Relaxed point defects in Ge3Te2Se (P-3m1)

Each is one defect in a periodic cell, named by the atoms that it adds and removes. Nearby atoms may have rearranged, and its site needn't be the most stable one. Unless it was free, the lattice is the bulk crystal's, which may come from another functional.

One Se vacancy (Ge27Se8Te18, charge +2), loosely relaxed in r2SCAN+rVV10:
53
Lattice="6.1775 -3.5666 -10.0438 0 7.1331 -10.0438 6.1775 3.5666 10.0438" pbc="T T T"
Ge 6.17 3.582 -19.871
Ge 6.17 1.012 -13.458
Ge 3.984 4.859 -13.478
Ge 8.385 4.859 -13.456
Te 6.172 -1.194 -11.795
Te 4.108 2.354 -11.812
Te 8.261 2.363 -11.801
Te 2.072 5.934 -11.799
Te 10.3 5.947 -11.799
Te 6.191 5.962 -11.822
Ge 6.192 3.552 -10.277
Te 6.189 1.187 -8.313
Te 8.241 4.743 -8.308
Te 4.112 4.756 -8.308
Ge 10.145 5.834 -6.651
Ge 6.187 -1.015 -6.644
Ge 4.093 2.383 -6.581
Ge 8.242 2.374 -6.589
Ge 2.215 5.838 -6.632
Ge 6.168 5.974 -6.577
Se 4.102 0.023 -5.026
Se 8.247 0.009 -5.034
Se 2.085 3.536 -5.04
Se 10.294 3.55 -5.032
Se 6.183 3.564 -5.044
Se 4.161 7.123 -5.039
Se 8.2 7.124 -5.031
Ge 2.092 1.187 -3.479
Ge 6.193 1.221 -3.503
Ge 10.294 1.187 -3.471
Ge 4.17 4.736 -3.511
Ge 8.223 4.743 -3.5
Ge 6.194 8.289 -3.489
Te 4.129 2.377 -1.751
Te 8.235 2.374 -1.751
Te 6.182 5.935 -1.749
Ge 8.223 0.033 -0.001
Ge 4.15 0.059 -0.01
Ge 2.105 3.562 -0.013
Ge 6.181 3.565 -0.01
Ge 10.256 3.57 0.002
Ge 4.141 7.099 -0.008
Ge 8.211 7.073 0
Te 2.08 1.2 1.749
Te 6.182 1.192 1.729
Te 10.283 1.192 1.739
Te 4.128 4.749 1.734
Te 8.232 4.745 1.734
Te 6.173 8.298 1.755
Ge 4.144 2.389 3.48
Ge 8.195 2.395 3.493
Ge 6.174 5.915 3.483
Se 6.181 3.558 5.021

One Se vacancy (Ge27Se8Te18, charge -2), relaxed in r2SCAN+rVV10:
53
Lattice="6.1775 -3.5666 -10.0438 0 7.1331 -10.0438 6.1775 3.5666 10.0438" pbc="T T T"
Ge 6.44 1.55 -13.951
Ge 4.349 4.823 -13.916
Ge 8.311 4.859 -13.427
Te 6.195 -1.157 -11.824
Te 4.19 2.349 -11.847
Te 8.218 2.385 -11.821
Te 2.127 5.926 -11.835
Te 6.168 5.946 -11.815
Te 10.316 5.952 -11.786
Ge 4.199 -0.001 -10.113
Ge 2.194 3.533 -10.121
Ge 8.198 7.1 -10.089
Ge 8.165 0.004 -9.998
Ge 6.091 3.48 -9.915
Te 6.171 1.152 -8.278
Te 8.232 4.745 -8.318
Te 4.065 4.766 -8.271
Ge 10.273 5.871 -6.66
Ge 8.248 2.363 -6.551
Ge 4.154 2.451 -6.61
Ge 6.151 5.974 -6.548
Ge 5.88 -1.587 -6.166
Ge 1.786 5.836 -6.21
Se 8.275 0.004 -5.022
Se 4.072 0.051 -5.047
Se 2.108 3.501 -5.013
Se 6.167 3.571 -5.035
Se 10.282 3.559 -5.039
Se 4.165 7.136 -5.022
Se 8.209 7.131 -5.039
Ge 2.031 1.104 -3.451
Ge 10.279 1.208 -3.522
Ge 8.32 4.799 -3.464
Ge 6.199 8.28 -3.525
Ge 6.206 1.188 -3.421
Ge 4.15 4.762 -3.408
Te 8.251 2.38 -1.759
Te 4.124 2.371 -1.742
Te 6.195 5.947 -1.745
Ge 0.118 0.101 -0.126
Ge 6.182 3.564 -0.012
Ge 4.133 7.145 0.012
Ge 3.986 0.03 0.053
Te 6.173 1.176 1.728
Te 4.116 4.75 1.743
Te 8.243 4.755 1.719
Te 1.998 1.215 1.787
Te 10.327 1.177 1.758
Te 6.203 8.314 1.757
Ge 8.21 2.375 3.396
Ge 6.162 5.942 3.406
Ge 4.052 2.336 3.454
Se 6.198 3.553 5.016

One Se vacancy (Ge27Se8Te18, charge -1, atomic moments summing to 0.5 μB), relaxed in r2SCAN+rVV10:
53
Lattice="6.1775 -3.5666 -10.0438 0 7.1331 -10.0438 6.1775 3.5666 10.0438" pbc="T T T"
Ge 6.168 1.335 -13.721
Ge 4.214 4.827 -13.672
Ge 8.208 4.831 -13.525
Te 2.137 5.913 -11.853
Te 6.182 -1.142 -11.835
Te 4.168 2.349 -11.811
Te 8.204 2.393 -11.784
Te 6.185 5.94 -11.789
Te 10.281 5.939 -11.808
Ge 4.165 -0.05 -10.079
Ge 2.104 3.53 -10.071
Ge 10.244 3.557 -10.058
Ge 8.196 0.032 -10.033
Ge 6.129 3.536 -9.962
Te 6.185 1.133 -8.272
Te 4.051 4.779 -8.252
Te 8.266 4.752 -8.294
Ge 4.1 2.433 -6.582
Ge 8.219 2.377 -6.578
Ge 10.363 5.856 -6.56
Ge 6.196 -1.275 -6.453
Ge 6.15 5.972 -6.546
Ge 1.917 5.855 -6.401
Se 4.083 0.02 -5.023
Se 8.244 0.003 -5.028
Se 2.108 3.535 -5.035
Se 6.18 3.569 -5.019
Se 10.307 3.557 -5.029
Se 4.164 7.131 -5.025
Se 8.204 7.13 -5.038
Ge 2.08 1.127 -3.479
Ge 10.321 1.182 -3.481
Ge 8.256 4.79 -3.459
Ge 6.2 8.277 -3.52
Ge 6.179 1.19 -3.434
Ge 4.107 4.768 -3.442
Te 8.251 2.369 -1.753
Te 4.116 2.377 -1.736
Te 6.187 5.949 -1.74
Ge 0.043 0.051 -0.101
Ge 4.085 0.026 0.01
Ge 8.288 -0.002 -0.007
Ge 6.181 3.563 -0.011
Te 2.026 1.205 1.746
Te 6.181 1.178 1.722
Te 10.337 1.163 1.724
Te 8.253 4.747 1.717
Te 4.118 4.758 1.734
Te 6.185 8.313 1.726
Ge 4.102 2.339 3.441
Ge 8.25 2.363 3.431
Ge 6.18 5.935 3.417
Se 6.19 3.556 5.002

One Te vacancy (Ge27Se9Te17, charge +2), loosely relaxed in r2SCAN+rVV10:
53
Lattice="6.1775 -3.5666 -10.0438 0 7.1331 -10.0438 6.1775 3.5666 10.0438" pbc="T T T"
Se 6.147 3.538 -15.079
Ge 3.993 4.635 -13.613
Ge 8.414 4.642 -13.597
Ge 6.177 1.17 -13.497
Te 6.18 -1.19 -11.774
Te 4.135 2.384 -11.782
Te 8.234 2.379 -11.792
Te 2.068 5.946 -11.784
Te 10.293 5.95 -11.793
Ge 4.109 0.01 -10.037
Ge 6.147 3.456 -9.937
Te 6.165 1.207 -8.334
Te 4.102 4.736 -8.309
Te 8.238 4.757 -8.306
Ge 6.165 5.94 -6.742
Ge 4.046 2.364 -6.571
Ge 8.276 2.367 -6.584
Ge 1.992 5.876 -6.576
Ge 10.322 5.908 -6.583
Ge 6.138 -1.167 -6.396
Se 4.115 -0.006 -5.06
Se 8.252 0.046 -5.037
Se 6.213 3.503 -4.992
Se 2.062 3.561 -5.022
Se 10.304 3.566 -5.026
Se 8.311 7.14 -4.987
Se 4.081 7.158 -4.991
Ge 6.221 1.364 -3.56
Ge 10.308 1.196 -3.454
Ge 8.268 4.745 -3.468
Ge 2.033 1.204 -3.433
Ge 4.087 4.739 -3.445
Ge 6.179 8.368 -3.443
Te 6.185 5.945 -1.765
Te 4.12 2.373 -1.738
Te 8.239 2.367 -1.738
Ge 4.137 7.121 -0.056
Ge 2.075 3.564 -0.018
Ge 6.166 3.587 -0.045
Ge 8.214 7.132 -0.046
Ge 6.187 10.677 -0.026
Ge 4.005 0.074 0.097
Ge 8.323 0.094 0.113
Te 2.077 1.176 1.719
Te 6.185 1.209 1.73
Te 10.286 1.194 1.704
Te 4.126 4.766 1.711
Te 8.228 4.759 1.719
Te 6.175 8.309 1.71
Ge 8.215 2.437 3.47
Ge 4.131 2.46 3.462
Ge 6.16 5.948 3.455
Se 6.184 3.569 5.019

One Te vacancy (Ge27Se9Te17, charge -2), loosely relaxed in r2SCAN+rVV10:
53
Lattice="6.1775 -3.5666 -10.0438 0 7.1331 -10.0438 6.1775 3.5666 10.0438" pbc="T T T"
Se 6.147 3.489 -14.987
Ge 6.179 1.231 -13.474
Ge 4.401 4.877 -13.383
Ge 7.976 4.895 -13.387
Ge 6.185 6.248 -12.013
Te 6.167 -1.276 -11.756
Te 8.235 2.294 -11.719
Te 4.187 2.356 -11.691
Te 10.272 5.844 -11.74
Te 2.069 5.855 -11.739
Ge 4.332 6.994 -10.224
Ge 8.018 7.002 -10.222
Ge 4.163 0.037 -10.031
Ge 8.235 0.036 -10.032
Ge 2.097 3.606 -9.963
Ge 10.279 3.585 -9.955
Te 6.159 1.086 -8.271
Te 4.123 4.644 -8.264
Te 8.173 4.658 -8.31
Ge 6.161 -1.266 -6.668
Ge 4.164 2.36 -6.551
Ge 8.193 2.442 -6.564
Ge 2.173 5.921 -6.591
Ge 10.142 5.914 -6.6
Ge 6.201 5.98 -6.459
Se 8.219 -0.16 -4.957
Se 4.127 -0.106 -4.972
Se 2.036 3.395 -4.967
Se 6.169 3.415 -5.009
Se 10.259 3.442 -4.966
Se 4.169 7.046 -4.986
Se 8.21 6.985 -4.964
Ge 2.065 1.146 -3.471
Ge 6.187 1.247 -3.438
Ge 10.298 1.156 -3.446
Ge 6.158 8.299 -3.428
Ge 4.072 4.82 -3.338
Ge 8.39 4.845 -3.334
Te 4.114 2.297 -1.723
Te 8.222 2.275 -1.703
Te 6.174 5.863 -1.68
Ge 6.174 10.67 0.01
Ge 6.181 3.567 0.068
Te 10.253 1.085 1.737
Te 2.089 1.039 1.763
Te 6.171 1.091 1.773
Te 4.107 4.66 1.772
Te 8.234 4.665 1.772
Te 6.175 8.225 1.798
Ge 4.06 2.31 3.489
Ge 8.268 2.346 3.451
Ge 6.201 5.944 3.535
Se 6.16 3.437 5.062

One Te vacancy (Ge27Se9Te17, charge -3, atomic moments summing to 0.6 μB), relaxed in r2SCAN+rVV10:
53
Lattice="6.1775 -3.5666 -10.0438 0 7.1331 -10.0438 6.1775 3.5666 10.0438" pbc="T T T"
Se 6.152 3.521 -15.016
Ge 6.178 1.222 -13.49
Ge 4.389 4.798 -13.356
Ge 8.011 4.828 -13.346
Ge 6.186 6.055 -11.883
Te 6.175 -1.238 -11.764
Te 2.069 5.889 -11.758
Te 10.275 5.875 -11.755
Te 8.221 2.343 -11.736
Te 4.178 2.368 -11.702
Ge 4.327 6.911 -10.187
Ge 8.009 6.911 -10.178
Ge 4.13 -0.012 -10.037
Ge 10.272 3.55 -9.978
Ge 2.1 3.583 -9.982
Te 6.159 1.152 -8.301
Te 4.13 4.694 -8.29
Te 8.168 4.69 -8.323
Ge 6.162 -1.221 -6.683
Ge 2.157 5.92 -6.603
Ge 10.144 5.907 -6.597
Ge 4.193 2.329 -6.528
Ge 8.157 2.369 -6.515
Ge 6.212 5.916 -6.453
Se 4.125 -0.044 -4.992
Se 8.228 -0.048 -4.99
Se 2.042 3.474 -4.985
Se 6.186 3.491 -4.983
Se 10.269 3.49 -4.978
Se 4.152 7.114 -4.988
Se 8.219 7.051 -4.971
Ge 2.089 1.149 -3.463
Ge 6.196 1.026 -3.369
Ge 10.28 1.16 -3.448
Ge 6.157 8.26 -3.436
Ge 4.071 4.757 -3.347
Ge 8.347 4.773 -3.348
Te 4.119 2.33 -1.714
Te 8.237 2.315 -1.688
Te 6.174 5.897 -1.68
Ge 2.066 3.564 0.011
Ge 6.178 10.668 -0.001
Ge 6.182 3.527 0.07
Te 2.078 1.112 1.725
Te 10.261 1.124 1.715
Te 6.17 1.118 1.77
Te 4.103 4.704 1.77
Te 8.24 4.706 1.774
Te 6.172 8.271 1.776
Ge 4.081 2.285 3.497
Ge 8.256 2.326 3.467
Ge 6.187 5.931 3.517
Se 6.171 3.496 5.048

One interstitial Se atom (Ge27Se10Te18, charge -2), loosely relaxed in r2SCAN+rVV10:
55
Lattice="6.1775 -3.5666 -10.0438 0 7.1331 -10.0438 6.1775 3.5666 10.0438" pbc="T T T"
Se 6.937 4.012 -15.06
Ge 5.871 1.29 -13.876
Ge 4.121 4.514 -13.805
Ge 8.421 4.877 -13.391
Te 6.252 -1.11 -11.853
Te 4.117 2.381 -11.898
Te 8.282 2.416 -11.876
Te 2.17 5.997 -11.832
Te 6.274 5.961 -11.812
Te 10.429 6.073 -11.612
Ge 6.249 3.584 -10.116
Ge 8.296 7.103 -10.064
Te 8.384 4.696 -8.496
Te 6.24 1.234 -8.398
Te 4.24 4.791 -8.384
Ge 6.347 -1.159 -6.622
Ge 8.219 2.237 -6.622
Ge 4.139 2.358 -6.563
Ge 2.176 6.023 -6.632
Ge 6.056 6.006 -6.629
Ge 8.693 5.181 -5.72
Se 10.818 6.235 -5.713
Se 4.215 0.038 -5.109
Se 8.358 0.094 -5.081
Se 10.425 3.133 -5.1
Se 2.142 3.634 -5.11
Se 4.307 7.117 -5.076
Se 6.048 3.429 -5.031
Se 8.022 7.648 -4.948
Ge 2.1 1.214 -3.486
Ge 6.138 1.184 -3.535
Ge 10.38 1.185 -3.485
Ge 4.079 4.703 -3.543
Ge 6.179 8.485 -3.434
Ge 8.134 4.723 -3.254
Te 4.17 2.396 -1.774
Te 8.299 2.367 -1.797
Te 6.216 6 -1.808
Ge 4.2 0 -0.052
Ge 2.053 3.61 -0.091
Ge 4.101 7.149 -0.123
Ge 0.063 0.074 -0.024
Ge 10.335 3.429 -0.004
Ge 6.244 3.591 -0.018
Ge 8.16 7.238 -0.007
Te 8.31 4.805 1.579
Te 6.282 1.214 1.704
Te 10.4 1.246 1.713
Te 2.21 1.267 1.661
Te 4.199 4.778 1.66
Te 6.292 8.375 1.715
Ge 6.245 5.92 3.341
Ge 4.189 2.428 3.42
Ge 8.295 2.47 3.39
Se 6.256 3.632 4.976

One interstitial Se atom (Ge27Se10Te18, charge -1, atomic moments summing to 0.7 μB), loosely relaxed in r2SCAN+rVV10:
55
Lattice="6.1775 -3.5666 -10.0438 0 7.1331 -10.0438 6.1775 3.5666 10.0438" pbc="T T T"
Se 6.642 4.062 -14.972
Ge 5.879 1.227 -13.902
Ge 4.201 4.87 -13.517
Ge 8.352 4.95 -13.462
Te 4.153 2.381 -11.979
Te 6.237 -1.143 -11.852
Te 8.243 2.413 -11.914
Te 2.178 6.03 -11.809
Te 6.294 6.011 -11.757
Te 10.421 5.995 -11.641
Ge 6.225 -3.446 -10.057
Ge 8.222 0.077 -10.13
Ge 6.264 3.555 -10.131
Ge 8.335 7.139 -10.021
Te 8.357 4.669 -8.519
Te 6.233 1.246 -8.405
Te 4.197 4.805 -8.37
Ge 2.11 5.996 -6.672
Ge 6.303 -1.133 -6.576
Ge 8.246 2.291 -6.632
Ge 4.132 2.401 -6.571
Ge 6.006 5.991 -6.634
Se 10.967 5.884 -5.936
Ge 8.641 5.36 -5.745
Se 4.213 0.09 -5.075
Se 2.145 3.593 -5.122
Se 4.254 7.139 -5.073
Se 8.382 0.053 -5.036
Se 10.402 3.056 -5.029
Se 6.07 3.456 -5.038
Se 8.235 7.709 -4.925
Ge 10.365 1.12 -3.481
Ge 2.108 1.246 -3.496
Ge 6.145 1.237 -3.516
Ge 4.076 4.703 -3.55
Ge 6.192 8.43 -3.488
Ge 8.193 4.697 -3.288
Te 4.166 2.414 -1.769
Te 8.318 2.355 -1.777
Te 6.239 5.969 -1.845
Ge 4.094 7.096 -0.141
Ge 8.207 7.16 -0.08
Ge 4.161 0.028 -0.021
Ge 10.342 3.463 0.012
Ge 6.251 3.583 -0.015
Te 8.321 4.806 1.577
Te 6.353 8.268 1.582
Te 6.301 1.2 1.73
Te 2.165 1.255 1.705
Te 4.191 4.747 1.668
Te 10.415 1.226 1.753
Ge 6.229 5.902 3.343
Ge 4.193 2.426 3.434
Ge 8.298 2.486 3.4
Se 6.268 3.599 4.973

One interstitial Te atom (Ge27Se9Te19, charge -2), relaxed in r2SCAN+rVV10:
55
Lattice="6.1775 -3.5666 -10.0438 0 7.1331 -10.0438 6.1775 3.5666 10.0438" pbc="T T T"
Se 6.97 4.033 -15.045
Ge 5.924 1.227 -13.826
Ge 4.173 4.519 -13.804
Ge 8.434 4.909 -13.36
Te 6.242 -1.116 -11.852
Te 4.147 2.388 -11.905
Te 8.28 2.405 -11.888
Te 6.27 5.95 -11.797
Te 2.168 5.99 -11.839
Te 10.424 6.073 -11.581
Ge 8.226 0.056 -10.127
Ge 6.303 3.597 -10.102
Ge 8.296 7.102 -10.057
Te 8.402 4.673 -8.516
Te 6.238 1.241 -8.378
Te 4.23 4.76 -8.39
Ge 5.969 6.056 -6.679
Ge 6.362 -1.133 -6.616
Ge 8.261 2.265 -6.605
Ge 2.203 6.012 -6.642
Ge 4.154 2.327 -6.548
Te 10.828 6.21 -5.861
Ge 8.385 5.3 -5.708
Se 4.194 0.019 -5.103
Se 8.373 0.084 -5.071
Se 10.395 3.13 -5.052
Se 2.117 3.619 -5.101
Se 4.302 7.102 -5.072
Se 6.001 3.369 -5.031
Se 8.044 7.715 -4.911
Ge 2.099 1.218 -3.486
Ge 6.129 1.192 -3.535
Ge 10.383 1.186 -3.502
Ge 4.084 4.674 -3.55
Ge 6.171 8.495 -3.418
Ge 8.23 4.71 -3.22
Te 6.244 5.976 -1.852
Te 8.29 2.347 -1.793
Te 4.158 2.384 -1.777
Ge 4.131 7.149 -0.129
Ge 8.188 7.214 -0.053
Ge 4.201 -0.003 -0.038
Ge 0.091 0.065 -0.028
Ge 10.337 3.459 -0.017
Ge 6.263 3.6 -0.021
Te 8.285 4.811 1.571
Te 6.277 1.221 1.709
Te 2.211 1.265 1.689
Te 10.395 1.272 1.695
Te 4.192 4.765 1.684
Te 6.318 8.341 1.665
Ge 4.184 2.443 3.424
Ge 8.298 2.507 3.368
Ge 6.236 5.906 3.357
Se 6.243 3.63 4.971

One interstitial Te atom (Ge27Se9Te19, charge -1, atomic moments summing to 0.7 μB), loosely relaxed in r2SCAN+rVV10:
55
Lattice="6.1775 -3.5666 -10.0438 0 7.1331 -10.0438 6.1775 3.5666 10.0438" pbc="T T T"
Se 6.857 4.107 -15.045
Ge 5.981 1.171 -13.764
Ge 4.178 4.575 -13.711
Ge 8.403 4.953 -13.379
Te 4.142 2.351 -11.907
Te 8.255 2.417 -11.906
Te 6.249 -1.159 -11.831
Te 2.18 5.975 -11.841
Te 6.264 5.97 -11.79
Te 10.416 6.04 -11.605
Ge 8.248 0.078 -10.115
Ge 6.29 3.591 -10.116
Ge 8.295 7.121 -10.042
Te 8.394 4.68 -8.565
Te 6.235 1.265 -8.406
Te 4.203 4.78 -8.389
Ge 5.936 6.056 -6.668
Ge 6.342 -1.087 -6.617
Ge 4.147 2.345 -6.56
Ge 8.27 2.298 -6.597
Ge 2.172 6.024 -6.646
Te 10.906 6.079 -5.854
Ge 8.371 5.324 -5.772
Se 4.206 0.032 -5.102
Se 2.111 3.607 -5.111
Se 4.249 7.113 -5.076
Se 8.393 0.092 -5.048
Se 10.41 3.115 -5.001
Se 6.001 3.394 -5.032
Se 8.079 7.707 -4.934
Ge 2.114 1.224 -3.495
Ge 6.139 1.214 -3.52
Ge 10.394 1.151 -3.485
Ge 4.08 4.685 -3.548
Ge 6.192 8.484 -3.44
Ge 8.242 4.701 -3.267
Te 6.245 5.957 -1.864
Te 4.156 2.39 -1.77
Te 8.299 2.369 -1.789
Ge 4.155 7.123 -0.13
Ge 8.195 7.176 -0.084
Ge 4.183 0.018 -0.026
Ge 0.106 0.076 -0.015
Ge 10.338 3.463 0.008
Ge 6.259 3.6 -0.022
Te 8.294 4.803 1.571
Te 6.333 8.299 1.604
Te 6.274 1.205 1.714
Te 10.409 1.239 1.735
Te 2.192 1.267 1.676
Te 4.182 4.765 1.681
Ge 4.191 2.451 3.433
Ge 8.317 2.495 3.381
Ge 6.238 5.92 3.363
Se 6.243 3.618 4.971

One interstitial Ge atom (Ge28Se9Te18, charge +4), loosely relaxed in r2SCAN+rVV10:
55
Lattice="6.1775 -3.5666 -10.0438 0 7.1331 -10.0438 6.1775 3.5666 10.0438" pbc="T T T"
Ge 6.215 3.565 -17.035
Se 6.134 3.585 -14.649
Ge 6.195 1.106 -13.496
Ge 4.021 4.813 -13.524
Ge 8.312 4.781 -13.494
Te 6.155 -1.201 -11.771
Te 4.096 2.353 -11.795
Te 8.256 2.367 -11.83
Te 2.045 5.942 -11.754
Te 6.189 5.973 -11.802
Te 10.296 5.965 -11.777
Ge 6.186 3.557 -10.228
Ge 4.103 0.033 -10.056
Te 6.172 1.225 -8.366
Te 4.139 4.743 -8.38
Te 8.198 4.737 -8.37
Ge 4.095 2.377 -6.608
Ge 8.258 2.367 -6.597
Ge 6.171 5.962 -6.603
Ge 6.197 -0.814 -6.516
Ge 9.983 5.747 -6.536
Ge 2.382 5.763 -6.507
Se 4.116 0.016 -5.054
Se 8.216 7.128 -5.056
Se 8.209 0.023 -5.04
Se 2.08 3.576 -5.035
Se 6.186 3.565 -5.047
Se 10.262 3.57 -5.037
Se 4.117 7.107 -5.039
Ge 6.207 1.27 -3.473
Ge 4.205 4.713 -3.479
Ge 8.186 4.695 -3.474
Ge 2.084 1.196 -3.428
Ge 10.328 1.183 -3.433
Ge 6.197 8.307 -3.434
Te 4.122 2.386 -1.753
Te 8.223 2.384 -1.759
Te 6.172 5.937 -1.753
Ge 4.106 7.106 -0.053
Ge 4.177 0.012 -0.031
Ge 8.201 -0.004 -0.017
Ge 2.074 3.593 -0.042
Ge 6.189 3.563 0.003
Ge 8.252 7.078 -0.023
Te 2.11 1.224 1.619
Te 6.155 8.264 1.63
Te 6.167 1.193 1.725
Te 10.247 1.209 1.659
Te 4.119 4.754 1.731
Te 8.225 4.759 1.728
Ge 4.153 2.416 3.478
Ge 8.21 2.391 3.474
Ge 6.16 5.891 3.479
Se 6.165 3.57 5.006
Ge 6.178 3.555 9.917

One interstitial Ge atom (Ge28Se9Te18, charge +2), loosely relaxed in r2SCAN+rVV10:
55
Lattice="6.1775 -3.5666 -10.0438 0 7.1331 -10.0438 6.1775 3.5666 10.0438" pbc="T T T"
Ge 7.999 4.713 -15.785
Se 5.859 3.329 -14.985
Ge 6.104 1.143 -13.512
Ge 4.04 4.681 -13.512
Ge 8.248 4.8 -13.215
Te 6.188 5.949 -11.85
Te 4.104 2.347 -11.762
Te 8.253 2.385 -11.842
Te 2.049 5.926 -11.765
Te 10.321 5.945 -11.819
Te 6.202 -1.208 -11.726
Ge 6.232 3.577 -10.1
Ge 10.237 3.581 -10.075
Ge 8.25 7.092 -10.086
Te 8.229 4.749 -8.407
Te 6.207 1.184 -8.309
Te 4.133 4.752 -8.315
Ge 5.879 -0.996 -6.631
Ge 4.107 2.385 -6.574
Ge 8.263 2.403 -6.553
Ge 2.053 5.634 -6.636
Ge 6.186 5.936 -6.597
Ge 10.263 5.9 -6.567
Se 4.129 -0.007 -5.008
Se 8.287 0.322 -4.955
Se 10.319 3.547 -5.031
Se 2.076 3.564 -5.038
Se 6.182 3.568 -5.04
Se 4.374 7.017 -4.999
Se 8.238 7.149 -5.03
Ge 6.231 1.294 -3.484
Ge 10.271 1.259 -3.472
Ge 4.223 4.775 -3.5
Ge 8.234 4.757 -3.45
Ge 6.223 8.242 -3.494
Ge 2.041 1.184 -3.354
Te 4.137 2.404 -1.743
Te 8.25 2.409 -1.718
Te 6.204 5.932 -1.72
Ge 4.15 -0.006 -0.061
Ge 0.017 0.003 0.004
Ge 2.07 3.569 -0.02
Ge 6.179 3.573 0.014
Ge 10.269 3.576 0.025
Ge 8.232 7.112 0.009
Te 2.149 1.161 1.492
Te 6.19 1.187 1.732
Te 4.123 4.757 1.734
Te 8.246 4.753 1.742
Te 6.174 8.316 1.737
Te 10.319 1.17 1.752
Ge 4.305 2.492 3.444
Ge 8.209 2.38 3.477
Ge 6.165 5.926 3.47
Se 6.182 3.553 5.007

One interstitial Ge atom (Ge28Se9Te18, charge +3, atomic moments summing to 0.7 μB), loosely relaxed in r2SCAN+rVV10:
55
Lattice="6.1775 -3.5666 -10.0438 0 7.1331 -10.0438 6.1775 3.5666 10.0438" pbc="T T T"
Ge 6.219 3.528 -17.005
Se 6.166 3.586 -14.6
Ge 6.183 1.122 -13.481
Ge 4.053 4.801 -13.497
Ge 8.297 4.794 -13.479
Te 6.161 -1.215 -11.761
Te 4.094 2.349 -11.804
Te 8.251 2.37 -11.829
Te 6.188 5.983 -11.799
Te 10.312 5.97 -11.759
Te 2.036 5.953 -11.747
Ge 6.182 3.558 -10.217
Te 6.167 1.231 -8.369
Te 4.137 4.744 -8.382
Te 8.199 4.74 -8.375
Ge 6.194 -0.858 -6.558
Ge 4.11 2.383 -6.608
Ge 8.244 2.374 -6.605
Ge 10.006 5.766 -6.567
Ge 6.173 5.948 -6.606
Ge 2.365 5.771 -6.519
Se 4.128 0.01 -5.053
Se 8.196 0.01 -5.052
Se 6.174 3.568 -5.056
Se 10.266 3.59 -5.052
Se 8.234 7.118 -5.056
Se 2.073 3.594 -5.048
Se 4.102 7.106 -5.05
Ge 6.195 1.245 -3.483
Ge 4.186 4.72 -3.484
Ge 8.208 4.715 -3.486
Ge 2.055 1.171 -3.427
Ge 10.352 1.169 -3.436
Ge 6.194 8.342 -3.428
Te 4.123 2.39 -1.759
Te 8.226 2.384 -1.765
Te 6.174 5.932 -1.762
Ge 4.172 0.036 -0.021
Ge 8.207 0.03 -0.016
Ge 2.098 3.601 -0.032
Ge 6.189 3.562 -0.014
Ge 10.261 3.574 -0.019
Ge 4.116 7.08 -0.043
Ge 8.231 7.064 -0.021
Te 2.169 1.277 1.619
Te 6.154 8.168 1.61
Te 6.168 1.194 1.726
Te 10.179 1.256 1.656
Te 4.116 4.755 1.727
Te 8.226 4.754 1.727
Ge 4.134 2.397 3.459
Ge 8.212 2.392 3.464
Ge 6.169 5.913 3.458
Se 6.177 3.567 5.037
Ge 6.173 3.563 9.984

One interstitial Ge atom (Ge28Se9Te18, charge +1, atomic moments summing to 0.6 μB), loosely relaxed in r2SCAN+rVV10:
55
Lattice="6.1775 -3.5666 -10.0438 0 7.1331 -10.0438 6.1775 3.5666 10.0438" pbc="T T T"
Ge 7.726 4.273 -15.752
Se 5.65 3.288 -14.893
Ge 6.115 1.121 -13.479
Ge 4.019 4.752 -13.449
Ge 8.293 4.923 -13.327
Te 8.272 2.421 -11.882
Te 6.214 5.961 -11.852
Te 10.355 5.967 -11.781
Te 6.22 -1.209 -11.71
Te 4.11 2.349 -11.747
Te 2.03 5.981 -11.727
Ge 6.217 3.566 -10.094
Ge 10.263 3.583 -10.094
Ge 8.25 7.126 -10.037
Te 4.198 4.734 -8.382
Te 8.226 4.744 -8.423
Te 6.218 1.202 -8.34
Ge 2.113 5.55 -6.698
Ge 6.001 -0.975 -6.596
Ge 4.13 2.373 -6.588
Ge 8.268 2.402 -6.559
Ge 10.184 5.892 -6.591
Ge 6.221 5.973 -6.595
Se 6.216 3.579 -5.051
Se 4.155 0.017 -5.013
Se 8.322 0.243 -4.983
Se 10.31 3.532 -5.029
Se 2.088 3.587 -5.042
Se 4.398 7.109 -5.027
Se 8.224 7.139 -5.037
Ge 6.226 1.29 -3.49
Ge 10.271 1.254 -3.473
Ge 4.196 4.8 -3.503
Ge 8.232 4.75 -3.452
Ge 6.184 8.268 -3.481
Ge 2.032 1.149 -3.392
Te 4.151 2.421 -1.765
Te 8.262 2.406 -1.72
Te 6.202 5.949 -1.734
Ge 4.139 0.019 -0.065
Ge 0.032 0.026 0.037
Ge 2.081 3.601 -0.039
Ge 6.157 3.574 0.005
Ge 10.284 3.563 0.023
Ge 8.227 7.107 0.02
Te 2.199 1.211 1.549
Te 6.213 1.205 1.724
Te 4.145 4.777 1.724
Te 8.257 4.762 1.743
Te 10.347 1.188 1.786
Te 6.18 8.319 1.752
Ge 4.203 2.449 3.454
Ge 8.201 2.379 3.472
Ge 6.16 5.902 3.48
Se 6.219 3.576 5.018
